Relaxed point defects in Mg4CdTe5 (P3m1)

Each is one defect in a periodic cell, named by the atoms that it adds and removes. Nearby atoms may have rearranged, and its site needn't be the most stable one. Unless it was free, the lattice is the bulk crystal's, which may come from another functional.

Al in place of one Cd atom (AlCd17Mg72Te90, atomic moments summing to 0.5 μB), relaxed in r2SCAN+rVV10:
180
Lattice="13.709 0 0 6.8545 11.8723 0 0 0 37.2344" pbc="T T T"
Te 4.577 2.646 0.895
Te 9.149 2.647 0.896
Te 13.718 2.653 0.898
Te 6.865 6.604 0.897
Te 11.431 6.608 0.896
Te 16.005 6.607 0.896
Te 9.147 10.562 0.9
Te 13.72 10.565 0.897
Te 18.29 10.563 0.899
Mg 4.562 2.633 3.688
Mg 9.132 2.631 3.69
Mg 13.702 2.633 3.69
Mg 6.845 6.592 3.69
Mg 11.416 6.589 3.69
Mg 15.985 6.59 3.689
Mg 9.131 10.547 3.691
Mg 13.7 10.548 3.69
Mg 18.27 10.547 3.691
Te 6.849 3.953 4.6
Te 11.418 3.951 4.601
Te 15.987 3.952 4.601
Te 9.131 7.909 4.602
Te 13.701 7.91 4.601
Te 18.268 7.91 4.602
Te 11.416 11.868 4.601
Te 15.986 11.865 4.602
Te 20.556 11.867 4.599
Mg 0.01 0.009 7.392
Mg 4.577 0.01 7.395
Mg 9.149 0.008 7.397
Mg 2.294 3.967 7.394
Mg 6.865 3.967 7.394
Mg 11.435 3.965 7.394
Mg 4.579 7.925 7.396
Mg 9.15 7.924 7.396
Mg 13.718 7.924 7.395
Te 4.578 2.649 8.308
Te 9.149 2.647 8.309
Te 13.719 2.645 8.308
Te 6.864 6.604 8.308
Te 11.434 6.602 8.309
Te 16.002 6.604 8.309
Te 9.146 10.562 8.308
Te 13.715 10.562 8.309
Te 18.29 10.564 8.31
Mg 4.56 2.629 11.102
Mg 9.131 2.628 11.103
Mg 13.7 2.628 11.102
Mg 6.844 6.586 11.103
Mg 11.415 6.585 11.103
Mg 15.981 6.585 11.102
Mg 9.129 10.545 11.103
Mg 13.698 10.544 11.103
Mg 18.27 10.544 11.104
Te 6.846 3.947 12.016
Te 11.417 3.947 12.016
Te 15.983 3.947 12.017
Te 9.13 7.905 12.014
Te 13.698 7.906 12.015
Te 18.266 7.905 12.014
Te 11.414 11.864 12.017
Te 15.984 11.862 12.015
Te 20.555 11.864 12.018
Mg 0.012 0.01 14.811
Mg 4.579 0.01 14.812
Mg 9.15 0.011 14.811
Mg 2.296 3.968 14.812
Mg 6.864 3.964 14.813
Mg 11.434 3.967 14.811
Mg 4.581 7.922 14.81
Mg 9.151 7.923 14.81
Mg 13.719 7.922 14.811
Te 4.576 2.646 15.712
Te 9.151 2.648 15.708
Te 13.719 2.649 15.706
Te 6.866 6.603 15.704
Te 11.434 6.604 15.709
Te 16.005 6.604 15.71
Te 9.149 10.561 15.703
Te 13.719 10.561 15.7
Te 18.29 10.562 15.697
Cd 4.543 2.619 18.543
Cd 9.127 2.621 18.54
Cd 13.691 2.617 18.536
Cd 6.838 6.579 18.534
Cd 11.406 6.57 18.54
Cd 15.973 6.569 18.542
Cd 9.117 10.535 18.534
Cd 13.688 10.533 18.529
Cd 18.266 10.537 18.53
Te 6.838 3.941 19.526
Te 9.125 7.898 19.537
Te 13.692 7.899 19.535
Te 18.264 7.9 19.528
Te 11.408 11.853 19.535
Te 15.979 11.853 19.523
Te 20.55 11.859 19.547
Te 11.417 3.937 19.554
Te 15.972 3.937 19.558
Mg 4.578 0.008 22.324
Mg 9.147 0.005 22.313
Mg 13.719 0.023 22.335
Mg 6.869 3.97 22.315
Mg 11.446 3.954 22.344
Mg 4.581 7.926 22.319
Mg 9.151 7.925 22.329
Mg 13.715 7.92 22.327
Mg 15.991 3.959 22.351
Te 4.583 2.648 23.203
Te 9.15 2.64 23.2
Te 6.864 6.606 23.205
Te 11.432 6.595 23.218
Te 16.004 6.605 23.212
Te 9.143 10.566 23.213
Te 13.716 10.558 23.209
Te 18.291 10.568 23.201
Te 13.717 2.64 23.336
Cd 4.614 2.619 26.03
Cd 9.088 2.599 26.025
Cd 6.844 6.592 26.033
Cd 11.403 6.556 26.048
Cd 16.012 6.613 26.04
Cd 13.672 10.509 26.036
Cd 9.097 10.577 26.042
Cd 18.256 10.571 26.027
Al 13.746 2.728 26.105
Te 13.671 0.142 26.977
Te 11.433 3.875 26.998
Te 2.328 3.954 27.026
Te 6.861 3.968 27.048
Te 9.133 7.927 27.021
Te 13.698 7.876 27.039
Te 18.291 7.942 27.034
Te 15.955 11.844 27.037
Te 11.408 11.86 27.036
Mg 4.58 0.013 29.828
Mg 9.149 0.012 29.827
Mg 13.719 0.049 29.795
Mg 2.337 3.993 29.831
Mg 6.875 3.976 29.834
Mg 11.436 3.971 29.812
Mg 4.593 7.937 29.823
Mg 9.148 7.934 29.815
Mg 13.723 7.927 29.831
Te 4.596 2.645 30.738
Te 9.162 2.649 30.728
Te 13.739 2.68 30.714
Te 6.871 6.614 30.734
Te 11.431 6.608 30.717
Te 16.015 6.627 30.735
Te 9.131 10.578 30.707
Te 13.717 10.564 30.729
Te 18.306 10.583 30.71
Mg 4.565 2.63 33.527
Mg 9.132 2.631 33.521
Mg 13.705 2.637 33.51
Mg 6.848 6.593 33.524
Mg 11.414 6.588 33.514
Mg 15.989 6.597 33.526
Mg 13.7 10.546 33.522
Mg 9.125 10.553 33.505
Mg 18.277 10.555 33.508
Te 13.703 0.002 34.429
Te 6.849 3.953 34.435
Te 11.42 3.95 34.427
Te 15.988 3.956 34.426
Te 9.134 7.918 34.425
Te 13.697 7.907 34.431
Te 18.276 7.92 34.43
Te 11.413 11.862 34.429
Te 15.989 11.864 34.428
Mg 0.01 0.014 37.224
Mg 4.578 0.007 37.222
Mg 9.151 0.009 37.221
Mg 2.295 3.969 37.22
Mg 6.864 3.966 37.225
Mg 11.433 3.969 37.221
Mg 4.582 7.927 37.222
Mg 9.148 7.927 37.219
Mg 13.718 7.926 37.223

Sc in place of one Mg atom (Cd8Mg31ScTe40, charge +1), loosely relaxed in r2SCAN+rVV10:
80
Lattice="9.1393 0 0 4.5697 7.9149 0 0 0 37.2344" pbc="T T T"
Mg 0.013 0.012 0.029
Mg 4.583 0.013 0.037
Mg 2.297 3.97 0.035
Mg 6.871 3.973 0.024
Te 4.589 2.657 0.882
Te 9.155 2.652 0.885
Te 6.869 6.612 0.887
Te 11.442 6.612 0.888
Mg 4.562 2.63 3.706
Mg 9.129 2.628 3.711
Mg 6.845 6.586 3.714
Mg 11.415 6.587 3.714
Te 6.842 3.944 4.589
Te 11.412 3.944 4.585
Te 9.126 7.905 4.586
Te 13.696 7.903 4.59
Mg 0.017 0.015 7.4
Mg 4.587 0.015 7.397
Mg 2.302 3.972 7.397
Mg 6.872 3.972 7.399
Te 4.59 2.656 8.292
Te 9.16 2.656 8.293
Te 6.875 6.614 8.293
Te 11.444 6.613 8.292
Mg 4.556 2.625 11.089
Mg 9.126 2.625 11.09
Mg 6.841 6.583 11.089
Mg 11.411 6.583 11.089
Te 6.838 3.943 12.001
Te 11.408 3.943 12.002
Te 9.123 7.9 12.001
Te 13.693 7.9 12.001
Mg 0.017 0.016 14.784
Mg 4.587 0.017 14.784
Mg 2.304 3.973 14.785
Mg 6.871 3.973 14.784
Te 4.59 2.656 15.696
Te 9.16 2.657 15.688
Te 6.875 6.614 15.688
Te 11.444 6.614 15.69
Cd 4.531 2.603 18.503
Cd 9.101 2.607 18.492
Cd 6.817 6.56 18.493
Cd 11.381 6.561 18.495
Te 6.836 3.94 19.528
Te 11.401 3.939 19.53
Te 9.116 7.894 19.532
Te 13.687 7.897 19.517
Mg 0.023 0.021 22.267
Mg 4.588 0.019 22.287
Mg 2.303 3.978 22.283
Mg 6.882 3.981 22.281
Te 4.596 2.665 23.174
Te 9.163 2.651 23.211
Te 6.869 6.621 23.212
Te 11.455 6.623 23.198
Cd 4.544 2.612 25.952
Cd 9.102 2.645 25.992
Cd 6.85 6.533 25.993
Cd 11.354 6.542 25.973
Te 2.283 3.935 27.018
Te 9.124 7.913 27.01
Te 6.829 3.93 27.057
Te 13.692 7.898 27.083
Mg 4.584 0.105 29.758
Mg 2.367 3.927 29.767
Mg 6.88 3.968 29.808
Sc 13.694 7.894 29.88
Te 11.371 6.576 30.748
Te 4.623 2.68 30.773
Te 9.2 2.662 30.754
Te 6.92 6.634 30.751
Mg 4.561 2.627 33.586
Mg 9.132 2.624 33.611
Mg 6.849 6.586 33.608
Mg 11.397 6.574 33.618
Te 2.272 3.935 34.437
Te 6.845 3.944 34.422
Te 9.121 7.905 34.439
Te 13.688 7.891 34.419

Sc in place of one Mg atom (Cd8Mg31ScTe40, charge -1, atomic moments summing to 1.1 μB), loosely relaxed in r2SCAN+rVV10:
80
Lattice="9.1393 0 0 4.5697 7.9149 0 0 0 37.2344" pbc="T T T"
Mg 0.017 0.014 -0.001
Mg 4.587 0.011 -0.001
Mg 2.298 3.973 0
Mg 6.874 3.972 -0.001
Te 4.589 2.655 0.899
Te 9.159 2.653 0.917
Te 6.873 6.613 0.914
Te 11.446 6.613 0.916
Mg 4.558 2.629 3.694
Mg 9.125 2.622 3.716
Mg 6.835 6.588 3.713
Mg 11.414 6.588 3.716
Te 6.834 3.944 4.595
Te 11.411 3.941 4.591
Te 9.12 7.906 4.589
Te 13.693 7.902 4.623
Mg 0.014 0.018 7.444
Mg 4.58 0.014 7.393
Mg 2.299 3.972 7.394
Mg 6.864 3.975 7.397
Te 4.586 2.655 8.29
Te 9.154 2.675 8.278
Te 6.882 6.606 8.285
Te 11.428 6.608 8.267
Mg 4.561 2.619 11.101
Mg 9.131 2.629 11.093
Mg 6.846 6.58 11.103
Mg 11.393 6.566 11.085
Te 13.677 7.891 11.806
Te 2.274 3.931 11.991
Te 6.841 3.939 11.997
Te 9.122 7.898 11.995
Sc 9.122 0.002 14.722
Mg 4.582 0.018 14.801
Mg 2.316 3.935 14.797
Mg 6.893 3.993 14.812
Te 4.619 2.657 15.7
Te 9.167 2.698 15.694
Te 6.905 6.617 15.686
Te 11.38 6.551 15.666
Cd 4.539 2.605 18.545
Cd 9.108 2.602 18.525
Cd 6.845 6.542 18.513
Cd 11.4 6.573 18.493
Te 11.415 3.945 19.537
Te 4.566 7.882 19.544
Te 9.134 7.901 19.546
Te 6.832 3.924 19.565
Mg 0.026 0.019 22.294
Mg 4.595 0.023 22.304
Mg 2.312 3.978 22.295
Mg 6.865 3.968 22.32
Te 4.586 2.656 23.224
Te 9.165 2.66 23.204
Te 6.881 6.614 23.207
Te 11.453 6.618 23.204
Cd 4.516 2.602 26.032
Cd 9.102 2.614 26.013
Cd 6.819 6.562 26.016
Cd 11.394 6.571 26.015
Te 6.824 3.935 27.049
Te 11.398 3.95 27.065
Te 9.116 7.893 27.061
Te 13.699 7.907 27.052
Mg 0.027 0.022 29.814
Mg 4.593 0.021 29.823
Mg 2.309 3.978 29.829
Mg 6.876 3.976 29.816
Te 4.597 2.661 30.75
Te 9.164 2.661 30.747
Te 6.881 6.616 30.747
Te 11.453 6.621 30.746
Mg 4.55 2.62 33.524
Mg 9.12 2.622 33.522
Mg 6.836 6.577 33.522
Mg 11.407 6.58 33.521
Te 6.833 3.937 34.445
Te 11.402 3.94 34.444
Te 9.119 7.893 34.444
Te 13.689 7.896 34.445

Sc in place of one Mg atom (Cd8Mg31ScTe40, atomic moments summing to 0.7 μB), loosely relaxed in r2SCAN+rVV10:
80
Lattice="9.1393 0 0 4.5697 7.9149 0 0 0 37.2344" pbc="T T T"
Mg 4.587 0.02 0.018
Mg 2.307 3.969 0.015
Mg 6.872 3.971 0.003
Te 9.159 2.649 0.902
Te 4.595 2.658 0.923
Te 6.87 6.614 0.905
Te 11.45 6.615 0.908
Mg 4.562 2.63 3.71
Mg 9.129 2.627 3.696
Mg 6.843 6.587 3.698
Mg 11.417 6.588 3.701
Te 6.846 3.948 4.606
Te 11.409 3.946 4.603
Te 9.126 7.901 4.602
Te 13.697 7.904 4.607
Mg 0.019 0.017 7.397
Mg 4.588 0.016 7.394
Mg 2.303 3.974 7.394
Mg 6.874 3.974 7.396
Te 4.591 2.657 8.298
Te 9.161 2.657 8.3
Te 6.876 6.615 8.3
Te 11.445 6.614 8.299
Mg 4.556 2.624 11.091
Mg 9.126 2.624 11.093
Mg 6.841 6.582 11.092
Mg 11.411 6.582 11.092
Te 6.837 3.941 11.999
Te 11.408 3.941 11.998
Te 9.123 7.899 11.998
Te 13.692 7.899 12
Mg 0.016 0.017 14.793
Mg 4.586 0.017 14.791
Mg 2.301 3.975 14.792
Mg 6.87 3.975 14.792
Te 4.588 2.658 15.682
Te 9.159 2.659 15.681
Te 6.874 6.616 15.681
Te 11.442 6.615 15.681
Cd 4.529 2.605 18.51
Cd 9.102 2.612 18.51
Cd 6.819 6.565 18.511
Cd 11.382 6.563 18.51
Te 6.83 3.941 19.507
Te 11.403 3.942 19.518
Te 9.118 7.898 19.521
Te 13.685 7.899 19.5
Mg 0.021 0.019 22.285
Mg 4.593 0.019 22.312
Mg 2.305 3.98 22.309
Mg 6.876 3.977 22.296
Te 4.595 2.664 23.181
Te 9.161 2.655 23.172
Te 6.874 6.618 23.174
Te 11.457 6.622 23.196
Cd 4.556 2.617 26.007
Cd 9.099 2.577 25.997
Cd 6.787 6.571 25.999
Cd 11.44 6.586 26.021
Te 6.853 3.95 27.018
Te 11.411 3.943 26.988
Te 9.128 7.894 26.979
Te 0.007 0 27.113
Mg 4.568 0.07 29.748
Mg 2.324 3.928 29.758
Mg 6.912 3.985 29.791
Sc 13.635 7.848 29.97
Te 4.623 2.682 30.725
Te 9.188 2.704 30.767
Te 11.267 6.514 30.797
Te 6.961 6.6 30.771
Mg 4.565 2.628 33.518
Mg 9.139 2.65 33.544
Mg 6.871 6.575 33.551
Mg 11.392 6.572 33.586
Te 6.84 3.938 34.445
Te 13.699 7.9 34.406
Te 4.556 0.004 34.466
Te 2.289 3.934 34.462
Mg 0.017 0.013 37.211

W in place of one Mg atom (Cd8Mg31Te40W, charge +2, atomic moments summing to 1.7 μB), loosely relaxed in r2SCAN+rVV10:
80
Lattice="9.1393 0 0 4.5697 7.9149 0 0 0 37.2344" pbc="T T T"
Mg 4.592 0.006 0.037
Mg 11.436 3.979 0.04
Mg 6.885 3.976 0.054
Mg 0.024 0.016 0.156
Te 4.591 2.656 0.827
Te 9.167 2.673 0.894
Te 6.898 6.607 0.889
Te 11.435 6.607 0.881
Mg 4.564 2.632 3.691
Mg 9.138 2.638 3.74
Mg 6.861 6.587 3.737
Mg 11.409 6.583 3.731
Te 4.563 0.003 4.575
Te 2.287 3.943 4.574
Te 6.838 3.942 4.565
Te 13.7 7.901 4.559
Mg 0.022 0.02 7.386
Mg 4.593 0.025 7.399
Mg 2.311 3.977 7.398
Mg 6.874 3.976 7.391
Te 4.595 2.663 8.28
Te 9.165 2.661 8.265
Te 6.88 6.619 8.266
Te 11.45 6.619 8.271
Mg 4.552 2.62 11.075
Mg 9.121 2.619 11.066
Mg 6.836 6.577 11.066
Mg 11.408 6.577 11.07
Te 6.834 3.937 11.983
Te 11.403 3.937 11.983
Te 9.118 7.893 11.983
Te 13.689 7.895 11.981
Mg 0.015 0.018 14.759
Mg 4.587 0.02 14.76
Mg 2.305 3.974 14.76
Mg 6.866 3.974 14.76
Te 4.588 2.657 15.695
Te 9.157 2.661 15.672
Te 6.874 6.616 15.674
Te 11.442 6.614 15.682
Cd 4.516 2.595 18.49
Cd 9.087 2.605 18.457
Cd 6.806 6.551 18.459
Cd 11.37 6.554 18.469
Te 6.829 3.937 19.524
Te 11.384 3.935 19.529
Te 9.103 7.882 19.531
Te 13.68 7.895 19.502
Mg 0.032 0.029 22.226
Mg 4.597 0.024 22.263
Mg 2.309 3.98 22.262
Mg 6.896 3.993 22.257
Te 9.17 2.644 23.233
Te 4.609 2.672 23.162
Te 6.868 6.637 23.232
Te 11.473 6.631 23.209
Cd 4.563 2.624 25.911
Cd 9.111 2.724 25.988
Cd 6.931 6.512 25.984
Cd 11.304 6.512 25.951
Te 4.576 0.026 27.047
Te 2.313 3.938 27.05
Te 6.829 3.939 27.098
Te 0.018 0.007 27.218
W 0.016 0.004 29.833
Mg 4.61 0.179 29.777
Mg 2.437 3.918 29.779
Mg 6.865 3.965 29.829
Te 9.221 2.537 30.73
Te 6.819 6.721 30.73
Te 11.523 6.665 30.716
Te 4.65 2.704 30.847
Mg 4.582 2.643 33.674
Mg 9.149 2.59 33.683
Mg 6.828 6.614 33.686
Mg 11.456 6.61 33.68
Te 6.881 3.963 34.405
Te 11.411 3.96 34.393
Te 9.141 7.898 34.39
Te 4.567 7.901 34.522

W in place of one Mg atom (Cd8Mg31Te40W, atomic moments summing to 3.1 μB), loosely relaxed in r2SCAN+rVV10:
80
Lattice="9.1393 0 0 4.5697 7.9149 0 0 0 37.2344" pbc="T T T"
Te 9.139 2.646 0.913
Te 4.578 2.651 0.878
Te 6.858 6.597 0.915
Te 11.43 6.605 0.856
Mg 4.555 2.628 3.675
Mg 9.126 2.628 3.701
Mg 6.842 6.584 3.703
Mg 11.411 6.586 3.658
Te 6.834 3.941 4.604
Te 11.411 3.95 4.595
Te 9.13 7.903 4.595
Te 13.687 7.898 4.6
Mg 0.015 0.017 7.392
Mg 4.59 0.017 7.389
Mg 2.304 3.978 7.389
Mg 6.871 3.974 7.394
Te 4.589 2.658 8.303
Te 9.161 2.659 8.301
Te 6.876 6.617 8.3
Te 11.445 6.616 8.308
Mg 4.559 2.63 11.095
Mg 9.129 2.631 11.094
Mg 6.845 6.588 11.094
Mg 11.414 6.588 11.1
Te 6.841 3.947 12.009
Te 11.411 3.946 12.007
Te 9.125 7.905 12.007
Te 13.697 7.905 12.008
Mg 0.021 0.021 14.802
Mg 4.584 0.019 14.8
Mg 2.303 3.973 14.8
Mg 6.869 3.975 14.804
Te 4.587 2.656 15.7
Te 9.159 2.661 15.697
Te 6.876 6.616 15.698
Te 11.445 6.617 15.684
Cd 4.529 2.606 18.533
Cd 9.111 2.62 18.528
Cd 6.832 6.565 18.53
Cd 11.4 6.573 18.509
Te 6.835 3.941 19.533
Te 11.411 3.96 19.543
Te 9.137 7.897 19.543
Te 13.7 7.906 19.523
Mg 0.052 0.035 22.309
Mg 4.639 0.019 22.335
Mg 2.331 4.018 22.335
Mg 6.883 3.977 22.323
Te 4.601 2.664 23.203
Te 9.189 2.679 23.179
Te 6.91 6.625 23.176
Te 11.505 6.649 23.273
Cd 4.572 2.622 26.028
Cd 9.199 2.689 25.996
Cd 6.949 6.588 25.994
Cd 11.558 6.65 26.116
Te 6.886 3.959 26.97
Te 4.662 0.007 27.057
Te 0.197 0.096 27.083
Te 2.346 4.011 27.064
Mg 6.756 3.893 29.736
Mg 11.405 3.969 29.846
Mg 9.131 7.908 29.838
W 13.66 7.88 29.819
Te 9.044 2.624 30.625
Te 6.794 6.515 30.617
Te 4.517 2.616 30.76
Te 11.428 6.608 30.869
Mg 9.052 2.578 33.442
Mg 6.767 6.539 33.436
Mg 4.524 2.602 33.543
Mg 11.356 6.55 33.658
Te 6.806 3.923 34.416
Te 11.339 3.874 34.418
Te 9.03 7.868 34.423
Te 13.667 7.88 34.433
Mg 0.02 0.014 37.219
Mg 4.552 0.005 37.214
Mg 11.414 3.949 37.211
Mg 6.866 3.968 37.21

W in place of one Mg atom (Cd8Mg31Te40W, charge -2, atomic moments summing to 1.6 μB), loosely relaxed in r2SCAN+rVV10:
80
Lattice="9.1393 0 0 4.5697 7.9149 0 0 0 37.2344" pbc="T T T"
Mg 4.583 0.015 0.061
Mg 9.15 0.043 0.052
Mg 6.875 3.988 0.07
Mg 11.43 3.976 0.083
Te 4.593 2.658 0.933
Te 11.449 6.628 0.944
Te 9.149 2.668 0.993
Te 6.861 6.635 0.953
Mg 4.569 2.629 3.776
Mg 6.819 6.647 3.803
Mg 11.443 6.629 3.795
Mg 9.113 2.656 3.866
Te 2.298 3.976 4.6
Te 6.805 4.004 4.635
Te 9.136 7.908 4.643
Te 9.12 0.023 4.739
Mg 11.512 4.111 7.451
Mg 6.798 4.156 7.494
Mg 9.182 7.837 7.519
Mg 9.144 0.029 7.663
Te 9.152 2.822 8.114
Te 4.6 2.631 8.281
Te 11.454 6.627 8.49
Te 6.879 6.699 8.496
Mg 9.121 3.257 10.858
Mg 4.597 2.457 11.083
Te 9.025 0.582 11.479
Te 6.72 4.021 11.938
Te 2.381 3.84 12.036
Te 9.191 7.737 12.017
Mg 6.545 6.772 12.148
Mg 11.766 6.567 12.303
W 4.581 7.729 14.049
Mg 6.892 3.883 14.725
Mg 2.26 3.769 14.82
Mg 9.214 7.869 14.781
Te 6.711 6.628 15.427
Te 9.096 2.315 15.464
Te 11.658 6.525 15.459
Te 4.623 2.573 15.724
Cd 6.757 6.448 18.239
Cd 9.025 2.458 18.274
Cd 11.466 6.506 18.272
Cd 4.485 2.467 18.537
Te 11.318 3.861 19.399
Te 9.116 7.712 19.417
Te 6.816 3.845 19.452
Te 4.578 7.818 19.49
Mg 2.292 3.919 22.141
Mg 6.884 3.926 22.189
Mg 4.603 7.896 22.216
Mg 9.168 7.871 22.15
Te 4.585 2.606 23.115
Te 11.452 6.558 23.138
Te 9.165 2.621 23.175
Te 6.89 6.566 23.164
Cd 4.519 2.579 25.919
Cd 11.378 6.529 25.936
Cd 9.094 2.586 25.974
Cd 6.821 6.534 25.961
Te 2.266 3.914 27.024
Te 6.817 3.911 27.025
Te 4.544 7.867 27.017
Te 9.124 7.878 27.018
Mg 0.019 0.001 29.795
Mg 4.595 0.007 29.798
Mg 2.311 3.963 29.802
Mg 6.871 3.961 29.803
Te 9.164 2.645 30.735
Te 6.879 6.605 30.739
Te 11.448 6.602 30.75
Te 4.593 2.644 30.757
Mg 9.128 2.631 33.537
Mg 6.844 6.583 33.543
Mg 4.558 2.624 33.562
Mg 11.415 6.577 33.554
Te 6.843 3.945 34.473
Te 11.405 3.938 34.483
Te 9.126 7.894 34.47
Te 13.696 7.907 34.461

W in place of one Mg atom (Cd8Mg31Te40W, charge -1, atomic moments summing to 3.6 μB), loosely relaxed in r2SCAN+rVV10:
80
Lattice="9.1393 0 0 4.5697 7.9149 0 0 0 37.2344" pbc="T T T"
Mg 4.598 0.044 0.019
Mg 0.046 0.052 0.029
Mg 2.316 3.999 0.018
Mg 6.896 4.007 0.054
Te 4.604 2.684 0.923
Te 11.466 6.646 0.907
Te 9.187 2.686 0.959
Te 6.897 6.652 0.96
Mg 4.587 2.668 3.743
Mg 11.474 6.645 3.716
Mg 9.199 2.674 3.789
Mg 6.896 6.646 3.791
Te 6.879 3.981 4.598
Te 0.026 0.031 4.678
Te 4.634 0.036 4.656
Te 2.335 4.027 4.665
Mg 6.92 4.004 7.41
Mg 0.046 0.039 7.526
Mg 4.758 0.043 7.49
Mg 2.403 4.13 7.501
Te 9.247 2.742 8.225
Te 6.986 6.652 8.217
Te 4.655 2.703 8.347
Te 11.539 6.685 8.59
Mg 9.257 2.817 11.018
Mg 7.09 6.573 11.01
Mg 4.647 2.666 11.157
Mg 11.719 6.752 11.688
Te 0.382 0.193 11.768
Te 2.387 4.009 12.049
Te 6.943 3.983 11.978
Te 4.679 0.034 12.052
W 13.265 7.628 14.366
Mg 11.323 3.809 14.831
Mg 6.874 3.946 14.807
Mg 8.982 7.881 14.833
Te 9.047 2.341 15.536
Te 6.579 6.631 15.543
Te 4.553 2.618 15.692
Te 11.191 6.441 15.763
Cd 9.024 2.484 18.326
Cd 6.712 6.512 18.329
Cd 4.508 2.55 18.495
Cd 11.294 6.458 18.551
Te 6.818 3.9 19.447
Te 11.316 3.803 19.493
Te 9.003 7.826 19.492
Te 13.609 7.816 19.487
Mg 2.247 3.89 22.248
Mg 6.835 3.92 22.212
Mg 9.09 7.869 22.246
Mg 13.671 7.865 22.24
Te 4.555 2.6 23.159
Te 9.101 2.589 23.177
Te 11.385 6.543 23.156
Te 6.816 6.55 23.178
Cd 4.507 2.566 25.972
Cd 9.068 2.563 25.986
Cd 6.783 6.521 25.987
Cd 11.352 6.519 25.967
Te 6.804 3.9 27.029
Te 11.376 3.898 27.018
Te 9.09 7.859 27.019
Te 13.651 7.854 27.024
Mg 2.288 3.954 29.803
Mg 6.856 3.954 29.809
Mg 4.569 7.91 29.806
Mg 9.142 7.912 29.804
Te 4.576 2.639 30.739
Te 9.146 2.638 30.736
Te 6.859 6.596 30.737
Te 11.428 6.595 30.739
Mg 4.56 2.634 33.535
Mg 9.121 2.634 33.531
Mg 6.839 6.585 33.532
Mg 11.412 6.59 33.535
Te 11.406 3.948 34.447
Te 9.121 7.906 34.448
Te 6.839 3.951 34.474
Te 13.695 7.909 34.456

W in place of one Mg atom (Cd8Mg31Te40W, charge +1, atomic moments summing to 2.4 μB), loosely relaxed in r2SCAN+rVV10:
80
Lattice="9.1393 0 0 4.5697 7.9149 0 0 0 37.2344" pbc="T T T"
Mg 0.03 0.019 0.038
Mg 2.296 3.976 -0.004
Mg 6.88 3.972 0.021
Te 4.587 2.65 0.846
Te 9.167 2.66 0.891
Te 6.884 6.611 0.889
Te 11.451 6.614 0.869
Mg 4.563 2.632 3.675
Mg 9.138 2.636 3.712
Mg 6.856 6.59 3.709
Mg 11.419 6.589 3.694
Te 2.284 3.95 4.582
Te 6.84 3.945 4.58
Te 9.136 7.912 4.582
Te 13.7 7.905 4.582
Mg 0.02 0.02 7.391
Mg 4.591 0.022 7.39
Mg 2.308 3.978 7.392
Mg 6.873 3.977 7.39
Te 4.593 2.661 8.289
Te 9.163 2.662 8.285
Te 6.878 6.618 8.285
Te 11.446 6.619 8.288
Mg 4.553 2.622 11.084
Mg 9.123 2.623 11.083
Mg 6.839 6.58 11.082
Mg 11.408 6.58 11.084
Te 6.834 3.939 11.996
Te 11.405 3.939 11.997
Te 9.12 7.898 11.997
Te 13.69 7.898 11.995
Mg 0.014 0.018 14.781
Mg 4.583 0.02 14.782
Mg 2.302 3.973 14.782
Mg 6.863 3.973 14.782
Te 4.584 2.656 15.706
Te 9.155 2.661 15.684
Te 6.872 6.614 15.685
Te 11.44 6.614 15.686
Cd 4.523 2.602 18.525
Cd 9.093 2.615 18.493
Cd 6.816 6.557 18.494
Cd 11.377 6.561 18.495
Te 6.833 3.944 19.546
Te 11.391 3.947 19.545
Te 9.115 7.887 19.546
Te 13.685 7.901 19.513
Mg 0.041 0.034 22.268
Mg 4.604 0.013 22.311
Mg 2.306 3.993 22.31
Mg 6.902 3.996 22.314
Te 9.18 2.65 23.25
Te 4.605 2.668 23.159
Te 11.485 6.64 23.244
Te 6.876 6.642 23.25
Cd 4.562 2.623 25.935
Cd 9.137 2.621 26.046
Cd 6.851 6.582 26.046
Cd 11.381 6.556 26.032
Te 4.584 0.023 27.033
Te 2.318 3.945 27.038
Te 6.843 3.944 26.999
Te 0.035 0.016 27.269
Mg 6.766 3.905 29.728
Mg 4.628 0.082 29.785
Mg 2.379 3.981 29.788
W 0.135 0.08 29.959
Te 9.103 2.708 30.679
Te 6.885 6.529 30.68
Te 11.565 6.684 30.698
Te 4.571 2.647 30.802
Mg 4.569 2.629 33.606
Mg 9.13 2.625 33.559
Mg 6.848 6.574 33.562
Mg 11.453 6.603 33.575
Te 6.858 3.944 34.426
Te 11.404 3.957 34.395
Te 4.587 7.912 34.431
Te 9.137 7.882 34.394
Mg 4.59 0.002 37.23
